Relaxed structures from a DFT study of the midpoint of the slip by 1/6[11-2] on (111) in a random fcc Al0.917Ge0.083 alloy

They can include metastable forms and reference structures, such as a clean host or a free molecule. Learned potentials proposed many of the starting structures, and made any amorphous part.

The alloy (Al66Ge6), relaxed in r2SCAN with the slip held at 50% of its length:
72
Lattice="8.5025 -4.9089 0 0 9.8178 0 -0.7085 0.4091 14.0024" pbc="T T T"
Al 6.373 -3.675 1.26
Ge 4.953 -1.195 1.304
Al 7.818 -1.25 1.293
Al 0.708 1.214 1.303
Al 6.385 1.233 1.262
Al 3.517 1.255 1.305
Al 2.128 3.681 1.296
Al 4.972 3.691 1.29
Al 7.803 3.68 1.295
Al 0.703 6.125 1.291
Al 3.53 6.108 1.298
Al 2.13 8.581 1.306
Al 7.796 -2.866 3.614
Al 3.53 -0.393 3.644
Al 6.399 -0.401 3.624
Al 2.114 2.032 3.604
Al 4.978 2.023 3.586
Al 7.803 2.032 3.607
Al 0.722 4.494 3.617
Al 3.545 4.476 3.61
Al 6.38 4.471 3.614
Al 2.116 6.955 3.621
Al 0.695 9.403 3.621
Ge 4.964 6.923 3.692
Al 7.788 -4.493 5.93
Al 2.109 0.39 5.932
Al 4.969 0.372 5.915
Al 7.815 0.4 5.922
Ge 3.561 2.834 5.922
Al 0.707 2.862 5.925
Al 6.392 2.864 5.91
Al 2.134 5.324 5.936
Al 0.698 7.766 5.935
Al 6.399 -2.039 5.97
Al 4.974 5.313 5.963
Al 3.527 7.774 5.962
Al 4.954 -1.246 8.248
Al 0.709 1.228 8.231
Al 3.536 1.21 8.242
Ge 6.372 1.233 8.24
Al 7.793 3.703 8.248
Al 6.379 -3.679 8.263
Al 7.817 -1.242 8.256
Al 2.124 3.69 8.252
Al 4.95 3.701 8.269
Al 0.719 6.142 8.254
Al 3.539 6.133 8.256
Al 2.117 8.592 8.253
Al 3.541 -0.432 10.538
Al 6.384 -0.416 10.544
Al 4.958 -2.861 10.565
Al 7.791 -2.867 10.567
Ge 2.133 2.039 10.572
Al 4.964 2.077 10.554
Al 7.794 2.058 10.588
Al 0.691 4.52 10.572
Al 3.539 4.521 10.577
Al 6.374 4.508 10.563
Al 2.122 6.958 10.572
Al 0.701 9.397 10.573
Ge 4.938 0.45 12.804
Al 7.794 -4.486 12.891
Al 6.389 -2.048 12.859
Al 2.101 0.413 12.912
Al 7.774 0.423 12.903
Al 0.697 2.88 12.913
Al 3.543 2.884 12.924
Al 6.393 2.908 12.883
Al 2.11 5.318 12.89
Al 4.956 5.328 12.886
Al 0.72 7.771 12.909
Al 3.541 7.767 12.896

The alloy (Al66Ge6), relaxed in r2SCAN with the slip held at 50% of its length:
72
Lattice="8.5025 -4.9089 0 0 9.8178 0 0 -0.8182 13.9937" pbc="T T T"
Al 7.087 -4.1 1.221
Ge 5.667 -1.65 1.238
Al 2.822 -1.628 1.211
Al 1.412 0.83 1.199
Al 4.252 0.821 1.193
Al 7.084 0.816 1.191
Al 5.671 3.247 1.179
Al 0.017 3.283 1.2
Al 2.831 3.28 1.206
Al 1.424 5.74 1.199
Al 4.251 5.706 1.223
Al 0.001 8.195 1.205
Al 4.245 -1.638 3.618
Al 7.097 -1.648 3.603
Al 0.029 0.811 3.609
Al 2.839 0.798 3.574
Al 5.675 0.82 3.597
Al 8.497 0.797 3.583
Al 1.434 3.259 3.61
Al 4.251 3.269 3.584
Al 7.081 3.254 3.599
Al 2.805 5.734 3.61
Al 1.404 8.169 3.611
Ge 5.684 5.706 3.664
Al 5.673 -0.86 5.905
Al 2.814 -0.837 5.92
Al 1.429 1.635 5.926
Ge 4.275 1.6 5.935
Al 7.104 1.643 5.903
Al 0.02 4.08 5.907
Al 2.843 4.099 5.923
Al 5.675 4.091 5.945
Al 8.496 4.096 5.926
Al 1.402 6.543 5.932
Al 7.11 -3.27 5.954
Al 4.232 6.546 5.951
Al 5.666 -2.476 8.239
Al 1.418 -0.001 8.225
Al 4.243 -0.017 8.241
Ge 7.072 -0.003 8.215
Al 0.023 2.439 8.244
Al 2.835 2.467 8.248
Al 8.501 2.473 8.243
Al 1.426 4.917 8.241
Al 4.25 4.911 8.243
Al 7.086 4.912 8.248
Al 2.827 7.367 8.242
Al 5.659 2.477 8.259
Al 4.251 -1.657 10.524
Al 7.095 -1.648 10.539
Al 5.671 0.852 10.537
Al 8.491 -4.096 10.564
Ge 2.835 0.816 10.58
Al 8.499 0.825 10.572
Al 1.404 3.292 10.554
Al 4.255 3.302 10.57
Al 7.081 3.276 10.561
Al 2.833 5.731 10.562
Al 5.669 5.732 10.559
Al 1.409 8.17 10.558
Ge 5.642 -0.74 12.758
Al 7.084 -3.269 12.872
Al 2.816 -0.84 12.895
Al 8.5 -0.82 12.874
Al 1.408 1.64 12.885
Al 4.243 1.68 12.883
Al 7.104 1.671 12.872
Al 2.826 4.093 12.877
Al 5.673 4.109 12.883
Al 1.411 6.537 12.872
Al 4.242 6.537 12.874
Al 0.005 9.009 12.876

The alloy (Al66Ge6), relaxed in r2SCAN with the slip held at 50% of its length:
72
Lattice="8.5025 -4.9089 0 0 9.8178 0 0.7085 0.4091 14.005" pbc="T T T"
Ge 5.666 -1.634 1.164
Al 8.503 -1.637 1.183
Al 1.414 0.817 1.184
Al 4.24 0.843 1.187
Al 7.094 0.844 1.19
Al 2.822 3.273 1.182
Al 5.667 3.274 1.184
Al 8.523 3.275 1.176
Al 1.417 5.723 1.182
Al 4.24 5.697 1.166
Al 7.099 5.703 1.171
Al 2.838 8.18 1.187
Al 8.495 -3.27 3.512
Al 4.253 -0.794 3.532
Al 7.09 -0.824 3.521
Al 2.811 1.621 3.487
Al 5.673 1.631 3.497
Al 8.505 1.629 3.506
Al 1.423 4.091 3.507
Al 4.247 4.06 3.513
Al 7.119 4.065 3.486
Al 2.839 6.546 3.508
Ge 5.666 6.49 3.546
Al 1.423 8.995 3.51
Al 4.957 -2.062 5.92
Al 7.823 -2.038 5.941
Al 0.706 0.412 5.91
Al 3.529 0.398 5.907
Al 6.372 0.366 5.895
Ge 4.991 2.849 5.92
Al 2.141 2.858 5.898
Al 7.807 2.87 5.893
Al 0.709 5.309 5.899
Al 3.521 5.319 5.931
Al 6.39 5.318 5.923
Al 2.127 7.767 5.909
Al 7.799 -3.683 8.242
Al 6.375 -1.251 8.234
Al 3.541 -1.227 8.231
Al 2.126 1.224 8.218
Al 4.952 1.213 8.229
Ge 7.786 1.235 8.228
Al 0.728 3.667 8.239
Al 3.537 3.692 8.238
Al 2.127 6.145 8.241
Al 4.958 6.135 8.235
Al 0.712 8.608 8.235
Al 6.369 3.707 8.259
Al 6.376 -2.86 10.549
Al 4.963 -0.428 10.521
Al 7.796 -0.416 10.538
Al 0.704 2.042 10.549
Al 6.38 2.074 10.542
Al 3.536 6.957 10.548
Al 2.122 -0.42 10.55
Ge 3.553 2.041 10.574
Al 2.105 4.518 10.55
Al 4.958 4.527 10.559
Al 7.795 4.505 10.553
Al 0.703 6.962 10.573
Al 4.946 -2.06 12.848
Al 7.799 -2.047 12.844
Ge 6.353 0.475 12.81
Al 0.717 0.419 12.866
Al 3.53 0.397 12.89
Al 2.113 2.869 12.885
Al 4.957 2.912 12.888
Al 7.808 2.9 12.873
Al 0.7 5.321 12.875
Al 3.526 5.318 12.865
Al 6.381 5.336 12.868
Al 2.126 7.768 12.87

The alloy (Al66Ge6), relaxed in r2SCAN with the slip held at 50% of its length:
72
Lattice="8.5025 -4.9089 0 0 9.8178 0 -0.7085 0.4091 13.9975" pbc="T T T"
Al 2.836 -1.636 1.18
Ge 5.668 -1.632 1.182
Al 1.413 0.818 1.176
Al 4.238 0.843 1.186
Al 7.095 0.837 1.182
Al 0.003 3.272 1.181
Al 2.825 3.272 1.175
Al 5.668 3.274 1.174
Al 1.421 5.722 1.18
Al 4.239 5.705 1.163
Al 7.1 5.703 1.168
Al 0.012 8.18 1.177
Al 4.241 -0.801 3.517
Al 7.11 -0.813 3.518
Al 0 1.637 3.495
Al 2.819 1.623 3.47
Al 5.684 1.609 3.473
Al 1.434 4.087 3.495
Al 4.251 4.071 3.481
Al 7.089 4.051 3.493
Al 0.013 6.533 3.487
Al 2.828 6.55 3.498
Ge 5.663 6.515 3.527
Al 1.408 8.995 3.487
Al 4.243 -2.449 5.848
Al 2.813 -0.02 5.803
Al 5.678 -0.021 5.821
Al 1.425 2.449 5.819
Ge 4.244 2.438 5.77
Al 7.095 2.431 5.812
Al 0.036 4.89 5.812
Al 2.855 4.916 5.824
Al 5.687 4.906 5.84
Al 1.409 7.363 5.815
Al -0.01 9.821 5.8
Al 7.096 -2.45 5.859
Al 2.128 -1.22 8.211
Al 4.962 -1.246 8.22
Al 7.813 -1.245 8.231
Al 0.709 1.22 8.196
Al 3.544 1.232 8.182
Ge 6.409 1.217 8.232
Al 2.108 3.696 8.23
Al 4.93 3.684 8.218
Al 7.786 3.705 8.205
Al 0.712 6.149 8.215
Al 3.539 6.139 8.229
Al 6.368 6.134 8.234
Al 4.963 -2.858 10.548
Al 7.79 -2.874 10.544
Al 3.545 -0.421 10.5
Al 6.383 -0.422 10.536
Al 4.959 2.075 10.523
Al 6.373 4.5 10.536
Al 2.122 6.962 10.538
Al 0.704 9.393 10.538
Ge 2.126 2.044 10.577
Al 7.792 2.055 10.559
Al 0.693 4.52 10.55
Al 3.542 4.529 10.551
Al 6.383 -2.049 12.844
Ge 4.929 0.473 12.791
Al 3.532 7.764 12.835
Al 7.803 -4.493 12.855
Al 2.115 0.398 12.878
Al 7.785 0.413 12.865
Al 0.695 2.873 12.875
Al 3.537 2.909 12.878
Al 6.39 2.898 12.858
Al 2.109 5.321 12.855
Al 4.966 5.333 12.857
Al 0.711 7.768 12.862

The alloy (Al66Ge6), relaxed in r2SCAN with the slip held at 50% of its length:
72
Lattice="8.5025 -4.9089 0 0 9.8178 0 0 -0.8182 13.9996" pbc="T T T"
Al 7.095 -4.114 1.159
Al 2.832 -1.639 1.173
Ge 5.663 -1.637 1.151
Al 8.501 -1.635 1.172
Al 1.415 0.819 1.173
Al 4.24 0.842 1.172
Al 7.098 0.842 1.173
Al 2.829 3.27 1.169
Al 5.672 3.275 1.165
Al 1.421 5.722 1.164
Al 4.242 5.704 1.154
Al 0.013 8.183 1.165
Al 1.405 -0.823 3.49
Al 4.236 -0.805 3.502
Al 7.097 -0.811 3.497
Al 0.003 1.636 3.488
Al 2.822 1.622 3.463
Al 5.679 1.611 3.463
Al 1.433 4.084 3.484
Al 4.252 4.068 3.471
Al 7.09 4.059 3.483
Al 0.011 6.535 3.472
Al 2.833 6.549 3.484
Ge 5.678 -3.303 3.559
Al 8.5 -4.9 5.808
Al 4.24 -2.455 5.83
Al 7.102 -2.45 5.837
Al 2.813 -0.019 5.801
Al 5.66 -0.037 5.788
Ge 4.273 2.426 5.786
Al 1.415 2.453 5.8
Al 7.108 2.459 5.774
Al 0.023 4.897 5.778
Al 2.847 4.917 5.787
Al 5.684 4.896 5.832
Al 1.41 7.36 5.799
Al 7.092 -4.085 8.141
Al 2.826 -1.665 8.108
Al 5.665 -1.632 8.142
Al 1.427 0.829 8.133
Al 4.205 0.798 8.148
Ge 7.068 0.826 8.057
Al 0.008 3.277 8.134
Al 2.839 3.292 8.112
Al 1.43 5.727 8.111
Al 4.263 5.715 8.124
Al 0.006 8.207 8.132
Al 5.677 3.268 8.157
Al 8.493 -4.089 10.541
Al 7.087 -1.652 10.528
Al 4.237 -1.632 10.492
Al 8.488 0.815 10.52
Al 5.708 0.854 10.488
Al 1.413 3.276 10.515
Al 4.253 3.275 10.521
Al 7.087 3.315 10.546
Al 2.826 5.719 10.516
Al 5.656 5.743 10.526
Al 1.406 8.16 10.518
Ge 2.841 0.809 10.596
Al 7.085 -3.272 12.844
Ge 5.644 -0.748 12.794
Al 7.1 1.674 12.847
Al 2.827 4.091 12.849
Al 5.67 4.11 12.848
Al 1.41 6.535 12.843
Al 4.229 6.536 12.823
Al 2.817 -0.838 12.878
Al 1.405 1.645 12.872
Al 4.257 1.68 12.866
Al 0.001 4.092 12.852
Al 0.009 9.01 12.856

The alloy (Al66Ge6), relaxed in r2SCAN with the slip held at 50% of its length:
72
Lattice="8.5025 -4.9089 0 0 9.8178 0 0.7085 0.4091 14.0045" pbc="T T T"
Al 1.419 0.817 1.147
Al 4.235 5.707 1.144
Al 2.835 8.187 1.144
Ge 5.671 -1.653 1.169
Al 8.51 -1.642 1.16
Al 4.238 0.845 1.162
Al 7.098 0.841 1.181
Al 2.821 3.271 1.162
Al 5.667 3.279 1.158
Al 8.514 3.272 1.159
Al 1.422 5.731 1.159
Al 7.093 5.703 1.155
Al 8.511 -3.278 3.473
Al 4.237 -0.805 3.491
Al 7.108 -0.816 3.491
Al 2.822 1.623 3.457
Al 5.678 1.615 3.456
Al 8.515 1.628 3.475
Al 1.433 4.085 3.476
Al 4.247 4.071 3.462
Al 7.088 4.057 3.475
Ge 5.668 6.511 3.546
Al 2.829 6.553 3.471
Al 1.409 8.996 3.47
Al 7.108 -2.451 5.826
Al 2.815 -0.018 5.786
Al 5.674 -0.04 5.765
Al 8.527 -0.006 5.779
Ge 4.267 2.422 5.79
Al 1.416 2.456 5.789
Al 7.103 2.456 5.773
Al 2.846 4.92 5.79
Al 5.676 4.897 5.821
Al 8.493 4.913 5.788
Al 1.413 7.362 5.796
Al 4.237 7.365 5.82
Al 5.672 -1.663 8.099
Al 8.515 -1.645 8.117
Al 1.414 0.822 8.084
Al 4.244 0.804 8.099
Ge 7.072 0.821 8.067
Al 2.825 3.293 8.112
Al 5.66 3.285 8.138
Al 8.505 3.29 8.112
Al 1.431 5.742 8.111
Al 4.253 5.723 8.114
Al 7.089 5.717 8.118
Al 2.831 8.185 8.106
Al 8.501 -3.282 10.43
Al 4.258 -0.84 10.388
Al 7.075 -0.811 10.439
Al 5.661 1.638 10.449
Ge 2.83 1.652 10.418
Al 8.522 1.66 10.445
Al 1.379 4.127 10.44
Al 4.238 4.098 10.449
Al 7.078 4.074 10.448
Al 5.68 6.536 10.423
Al 2.851 6.551 10.433
Al 1.421 9.01 10.431
Al 7.808 -2.063 12.815
Al 4.954 -2.036 12.795
Al 0.696 0.405 12.849
Al 3.541 0.414 12.815
Ge 6.372 0.457 12.83
Al 2.122 2.862 12.833
Al 3.522 5.328 12.839
Al 6.368 5.341 12.84
Al 2.119 7.778 12.825
Al 4.957 2.918 12.861
Al 7.798 2.886 12.853
Al 0.699 5.318 12.856

The alloy (Al66Ge6), relaxed in r2SCAN with the slip held at 50% of its length:
72
Lattice="8.5027 -4.909 0 0 9.818 0 -0.7086 0.4091 13.994" pbc="T T T"
Ge 2.138 -1.233 1.261
Al 4.978 -1.238 1.275
Al 7.789 -1.221 1.293
Al 0.705 1.228 1.305
Al 3.542 1.242 1.287
Al 6.362 1.228 1.3
Al 2.117 3.692 1.299
Al 4.948 3.688 1.293
Al 7.797 3.682 1.307
Al 0.691 6.127 1.298
Al 3.551 6.13 1.277
Al 6.398 6.121 1.32
Al 7.761 -2.835 3.609
Al 3.554 -0.405 3.617
Al 6.379 -0.401 3.615
Al 2.153 2.05 3.597
Al 4.97 2.046 3.62
Al 7.797 2.047 3.618
Al 0.71 4.51 3.607
Al 3.532 4.5 3.616
Al 6.337 4.501 3.62
Al 2.124 6.957 3.62
Al 4.942 6.959 3.609
Ge 0.654 -0.347 3.734
Al 3.538 -2.044 5.933
Al 6.35 -2.034 5.922
Al 4.957 0.412 5.93
Al 7.784 0.43 5.938
Ge 0.709 2.862 5.911
Al 3.557 2.865 5.934
Al 6.373 2.87 5.92
Al 2.136 5.325 5.928
Al 4.959 5.323 5.931
Al 2.144 0.399 5.968
Al 7.764 5.332 5.954
Al 0.714 7.758 5.953
Al 6.362 -3.663 8.233
Al 4.959 -1.225 8.249
Al 7.782 -1.222 8.244
Al 3.543 1.235 8.25
Al 4.944 3.692 8.249
Al 0.71 6.108 8.248
Al 3.54 6.137 8.244
Al 2.145 -1.236 8.253
Al 0.728 1.225 8.251
Al 6.365 1.224 8.251
Al 2.126 3.68 8.266
Ge 7.803 3.692 8.277
Al 3.552 -0.392 10.541
Al 2.111 6.934 10.538
Al 4.956 6.949 10.547
Ge 7.814 -2.902 10.557
Al 6.365 -0.413 10.569
Al 7.793 2.023 10.585
Al 2.153 2.054 10.572
Al 4.969 2.057 10.56
Al 0.704 4.489 10.566
Al 3.541 4.508 10.566
Al 6.362 4.488 10.589
Al 0.742 9.384 10.587
Ge 3.553 7.748 12.828
Al 6.38 -2.047 12.908
Al 2.13 0.413 12.874
Al 4.968 0.438 12.883
Al 7.797 0.388 12.882
Al 0.724 2.849 12.918
Al 3.56 2.869 12.881
Al 6.398 2.857 12.909
Al 2.117 5.289 12.883
Al 4.978 5.313 12.893
Al 7.79 5.313 12.895
Al 0.713 7.756 12.889

The alloy (Al66Ge6), relaxed in r2SCAN with the slip held at 50% of its length:
72
Lattice="8.5027 -4.909 0 0 9.818 0 0 -0.8182 14.0027" pbc="T T T"
Al 7.072 -4.097 1.201
Ge 2.809 -1.614 1.187
Al 5.699 -1.64 1.193
Al 4.257 0.81 1.184
Al 7.098 0.817 1.2
Al 1.406 0.854 1.186
Al -0.001 3.271 1.195
Al 2.846 3.267 1.188
Al 5.665 3.264 1.196
Al 8.493 3.269 1.229
Al 1.425 5.696 1.198
Al 4.247 5.734 1.231
Al 8.484 -4.081 3.57
Al 4.257 -1.637 3.597
Al 7.093 -1.623 3.604
Al 2.844 0.841 3.581
Al 5.664 0.808 3.584
Al 8.501 0.843 3.591
Al 1.409 3.291 3.581
Al 4.239 3.279 3.602
Al 7.039 3.281 3.61
Al 2.83 5.715 3.634
Al 5.662 5.735 3.607
Ge 1.393 8.221 3.69
Al 7.069 -3.259 5.917
Al 5.667 -0.813 5.921
Al 8.494 -0.793 5.921
Ge 1.419 1.627 5.922
Al 4.265 1.637 5.92
Al 7.075 1.642 5.905
Al 2.838 4.092 5.927
Al 5.663 4.098 5.93
Al 8.473 4.103 5.939
Al 1.42 6.536 5.95
Al 4.25 6.548 5.928
Al 2.855 -0.828 5.956
Al 5.673 -2.453 8.238
Al 8.496 -2.449 8.242
Al 4.254 0.009 8.24
Al 7.075 -0.006 8.24
Al 5.651 2.466 8.246
Al 1.418 4.881 8.237
Al 4.248 4.909 8.231
Al 7.074 4.927 8.225
Al 2.853 7.359 8.246
Al 1.435 -0.003 8.251
Al 2.833 2.455 8.262
Ge 8.5 2.461 8.253
Al 4.258 -1.622 10.532
Al 2.818 5.711 10.523
Al 5.666 5.713 10.53
Al 7.076 -1.641 10.557
Ge 0.017 0.787 10.572
Al 2.859 0.823 10.561
Al 5.68 0.824 10.558
Al 8.5 0.795 10.571
Al 1.419 3.273 10.568
Al 4.248 3.281 10.563
Al 7.078 3.26 10.584
Al 1.445 8.155 10.578
Al 2.827 -0.799 12.85
Ge 4.276 6.526 12.802
Al 7.105 -3.287 12.883
Al 5.673 -0.809 12.872
Al 8.501 -0.833 12.877
Al 1.435 1.64 12.89
Al 4.263 1.645 12.872
Al 7.093 1.622 12.886
Al 2.835 4.088 12.88
Al 5.691 4.074 12.88
Al 1.399 6.531 12.87
Al 0.01 8.973 12.907

The alloy (Al66Ge6), relaxed in r2SCAN with the slip held at 50% of its length:
72
Lattice="8.5027 -4.909 0 0 9.818 0 0.7086 0.4091 14.0048" pbc="T T T"
Al 5.694 -1.632 1.196
Al 8.51 -1.626 1.177
Al 1.401 0.843 1.177
Al 4.246 0.82 1.195
Al 7.08 0.816 1.18
Al 2.834 3.27 1.192
Al 5.664 3.262 1.18
Al 8.477 3.273 1.158
Al 1.418 5.718 1.179
Al 4.268 5.709 1.184
Al 7.081 5.732 1.181
Ge 2.847 8.171 1.17
Al 8.457 -3.243 3.483
Al 4.246 -0.808 3.549
Al 7.088 -0.795 3.504
Al 2.831 1.64 3.529
Al 5.667 1.645 3.519
Al 8.508 1.645 3.487
Al 1.421 4.093 3.511
Al 4.261 4.099 3.495
Al 7.064 4.099 3.49
Al 2.843 6.524 3.529
Al 5.653 6.564 3.504
Ge 1.378 9.028 3.514
Al 4.962 -2.06 5.921
Al 7.795 -2.03 5.894
Al 0.71 0.416 5.895
Al 6.364 0.397 5.911
Ge 2.114 2.875 5.926
Al 4.949 2.866 5.913
Al 7.764 2.859 5.899
Al 3.551 5.314 5.914
Al 6.395 5.316 5.896
Al 0.696 5.369 5.904
Al 2.124 7.785 5.905
Al 3.558 0.392 5.956
Al 7.788 -3.668 8.206
Al 3.565 -1.244 8.245
Al 6.38 -1.231 8.23
Al 2.142 1.226 8.245
Al 4.958 1.232 8.238
Al 7.775 1.223 8.233
Al 0.695 3.7 8.232
Al 6.361 3.688 8.232
Al 2.127 6.121 8.227
Al 4.967 6.129 8.225
Al 3.541 3.686 8.259
Ge 0.712 8.604 8.277
Al 6.383 -2.876 10.523
Al 4.965 -0.396 10.524
Al 6.38 2.048 10.548
Al 3.529 6.937 10.518
Al 2.158 -0.435 10.579
Al 7.778 -0.413 10.554
Ge 0.729 2.016 10.554
Al 3.568 2.053 10.558
Al 2.125 4.501 10.555
Al 4.961 4.51 10.556
Al 7.784 4.486 10.57
Al 0.702 6.93 10.565
Ge 4.989 -2.063 12.798
Al 7.813 -2.052 12.882
Al 0.722 0.39 12.888
Al 3.539 0.428 12.853
Al 6.373 0.418 12.873
Al 7.795 2.849 12.868
Al 2.143 2.868 12.887
Al 4.968 2.869 12.874
Al 0.706 5.301 12.868
Al 3.544 5.308 12.871
Al 6.405 5.299 12.869
Al 2.112 7.754 12.853

The alloy (Al66Ge6), relaxed in r2SCAN with the slip held at 50% of its length:
72
Lattice="8.5027 -4.909 0 0 9.818 0 -0.7086 0.4091 13.9999" pbc="T T T"
Ge 2.838 -1.632 1.192
Al 5.693 -1.64 1.189
Al 1.402 0.84 1.171
Al 4.254 0.819 1.17
Al 7.088 0.812 1.179
Al 0.005 3.276 1.174
Al 2.835 3.275 1.171
Al 5.661 3.263 1.178
Al 1.417 5.729 1.171
Al 4.267 5.707 1.184
Al 7.082 5.726 1.178
Al -0.027 8.183 1.17
Ge 1.369 -0.762 3.549
Al 4.27 -0.803 3.52
Al 7.089 -0.812 3.494
Al 2.86 1.641 3.465
Al 5.681 1.638 3.5
Al -0.041 1.653 3.477
Al 1.416 4.106 3.471
Al 4.238 4.088 3.487
Al 7.046 4.097 3.496
Al -0.002 6.545 3.491
Al 2.834 6.546 3.499
Al 5.651 6.553 3.495
Ge 1.421 2.444 5.747
Al 7.082 -2.454 5.822
Al 4.244 -2.436 5.816
Al 5.68 0.003 5.827
Al 4.276 2.454 5.825
Al 7.095 2.466 5.823
Al -0.001 4.914 5.828
Al 2.837 4.919 5.801
Al 5.631 4.928 5.797
Al 1.43 7.354 5.815
Al 2.838 0.014 5.851
Al -0.051 9.802 5.855
Al 2.124 -1.222 8.201
Al 4.964 -1.244 8.219
Al 7.775 -1.222 8.231
Al 3.572 1.22 8.235
Al 6.371 1.216 8.232
Al 0.749 1.258 8.195
Al 2.111 3.678 8.21
Al 4.935 3.689 8.211
Al 0.701 6.131 8.208
Al 3.534 6.134 8.202
Al 6.377 6.126 8.186
Ge 7.796 3.701 8.286
Al 3.549 -0.4 10.513
Al 2.153 2.054 10.542
Al 4.967 2.05 10.544
Al 0.711 4.501 10.543
Al 3.536 4.507 10.535
Al 2.114 6.943 10.506
Al 4.963 6.934 10.511
Ge 7.808 -2.896 10.557
Al 0.745 -0.42 10.555
Al 6.364 -0.416 10.556
Al 7.793 2.02 10.565
Al 6.362 4.483 10.569
Al 2.121 0.429 12.841
Ge 3.565 7.749 12.784
Al 0.697 7.766 12.846
Al 6.397 -2.057 12.873
Al 4.957 0.412 12.859
Al 7.791 0.392 12.859
Al 6.381 2.849 12.871
Al 0.727 2.867 12.88
Al 3.553 2.871 12.853
Al 2.124 5.315 12.856
Al 4.985 5.299 12.86
Al 7.811 5.296 12.881

The alloy (Al66Ge6), relaxed in r2SCAN with the slip held at 50% of its length:
72
Lattice="8.5027 -4.909 0 0 9.818 0 0 -0.8182 13.9978" pbc="T T T"
Al 7.084 -4.09 1.171
Ge 2.831 -1.634 1.163
Al 5.694 -1.637 1.182
Al 1.402 0.843 1.159
Al 4.25 0.817 1.165
Al 7.088 0.812 1.165
Al 0.005 3.28 1.17
Al 2.836 3.276 1.169
Al 5.663 3.262 1.168
Al 8.482 3.274 1.163
Al 1.416 5.724 1.163
Al 4.265 5.703 1.177
Al 5.652 -3.271 3.485
Al 8.466 -3.245 3.464
Al 4.264 -0.813 3.507
Al 7.092 -0.802 3.488
Al 2.849 1.639 3.464
Al 5.671 1.632 3.48
Al 1.415 4.107 3.468
Al 4.241 4.087 3.488
Al 7.05 4.097 3.485
Al 2.834 6.538 3.498
Al 0.001 6.554 3.477
Ge 1.377 -0.76 3.552
Al 8.477 -4.894 5.82
Al 4.245 -2.455 5.794
Al 7.061 -2.439 5.791
Al 2.843 -0.008 5.843
Al 5.664 0.007 5.804
Al 8.493 0.024 5.792
Ge 1.418 2.453 5.766
Al 4.267 2.451 5.804
Al 7.078 2.461 5.784
Al 2.845 4.907 5.799
Al 5.671 4.913 5.807
Al 1.425 7.352 5.807
Al 7.099 -4.064 8.125
Al 2.849 -1.648 8.122
Al 5.668 -1.631 8.114
Al 8.499 -1.614 8.113
Al 4.244 0.82 8.131
Al 7.073 0.821 8.128
Ge 8.495 3.24 8.11
Al 2.841 3.268 8.147
Al 5.652 3.291 8.137
Al 1.423 5.701 8.112
Al 4.258 5.734 8.109
Al 1.412 0.82 8.16
Al 7.069 -1.651 10.519
Al 4.251 -1.626 10.495
Al 2.863 0.827 10.539
Al 5.673 0.825 10.528
Al 8.501 0.778 10.531
Al 1.417 3.263 10.524
Al 4.254 3.283 10.542
Al 7.101 3.253 10.531
Al 2.825 5.721 10.484
Al 5.661 5.709 10.503
Al 1.43 8.163 10.522
Ge 0.018 0.816 10.573
Al 2.824 -0.801 12.825
Al 5.667 -0.811 12.844
Al 8.497 -0.835 12.848
Al 2.834 4.091 12.848
Al 5.701 4.068 12.85
Al 1.401 6.527 12.825
Ge 4.28 6.535 12.816
Al 7.103 -3.282 12.862
Al 1.436 1.643 12.873
Al 4.26 1.642 12.856
Al 7.09 1.619 12.856
Al 0.016 8.973 12.87

The alloy (Al66Ge6), relaxed in r2SCAN with the slip held at 50% of its length:
72
Lattice="8.5027 -4.909 0 0 9.818 0 0.7086 0.4091 14.0053" pbc="T T T"
Al 8.476 3.278 1.148
Al 5.7 -1.641 1.173
Al 8.508 -1.625 1.156
Al 1.401 0.84 1.152
Al 4.25 0.814 1.152
Al 7.089 0.816 1.157
Al 2.837 3.275 1.154
Al 5.656 3.256 1.163
Al 1.418 5.727 1.155
Al 4.266 5.704 1.168
Al 7.085 5.729 1.155
Ge 2.834 8.185 1.174
Al 8.462 -3.246 3.456
Al 4.271 -0.813 3.496
Al 7.094 -0.804 3.478
Al 2.852 1.641 3.453
Al 5.672 1.634 3.474
Al 8.505 1.645 3.469
Al 1.419 4.105 3.458
Al 4.239 4.088 3.478
Al 7.046 4.097 3.471
Al 2.833 6.54 3.5
Al 5.651 6.55 3.476
Ge 1.372 9.053 3.534
Al 7.063 -2.44 5.785
Al 2.849 -0.012 5.823
Al 5.67 0.007 5.796
Al 8.498 0.027 5.794
Ge 1.416 2.444 5.77
Al 4.263 2.452 5.793
Al 7.082 2.463 5.771
Al 2.839 4.911 5.794
Al 5.663 4.911 5.791
Al 8.476 4.92 5.801
Al 1.422 7.358 5.806
Al 4.248 7.366 5.795
Al 5.671 -1.635 8.109
Al 8.497 -1.626 8.106
Al 1.433 0.818 8.115
Al 4.252 0.819 8.112
Al 7.077 0.822 8.103
Al 2.837 3.271 8.126
Al 5.652 3.278 8.109
Ge 8.5 3.284 8.116
Al 1.42 5.703 8.105
Al 4.25 5.723 8.102
Al 7.068 5.747 8.085
Al 2.856 8.172 8.11
Ge 8.5 -3.307 10.424
Al 4.267 -0.824 10.424
Al 7.096 -0.799 10.413
Al 2.85 1.643 10.437
Al 5.673 1.632 10.435
Al 8.51 1.632 10.445
Al 1.414 4.074 10.446
Al 4.251 4.095 10.434
Al 2.813 6.524 10.403
Al 5.662 6.534 10.421
Al 1.457 8.983 10.449
Al 7.074 4.083 10.451
Ge 5.009 -2.071 12.798
Al 7.823 -2.057 12.831
Al 0.711 0.403 12.847
Al 3.521 0.42 12.812
Al 6.374 0.405 12.836
Al 4.961 2.857 12.834
Al 7.8 2.858 12.838
Al 0.705 5.313 12.837
Al 3.544 5.326 12.832
Al 2.128 7.765 12.823
Al 2.15 2.876 12.857
Al 6.382 5.276 12.858
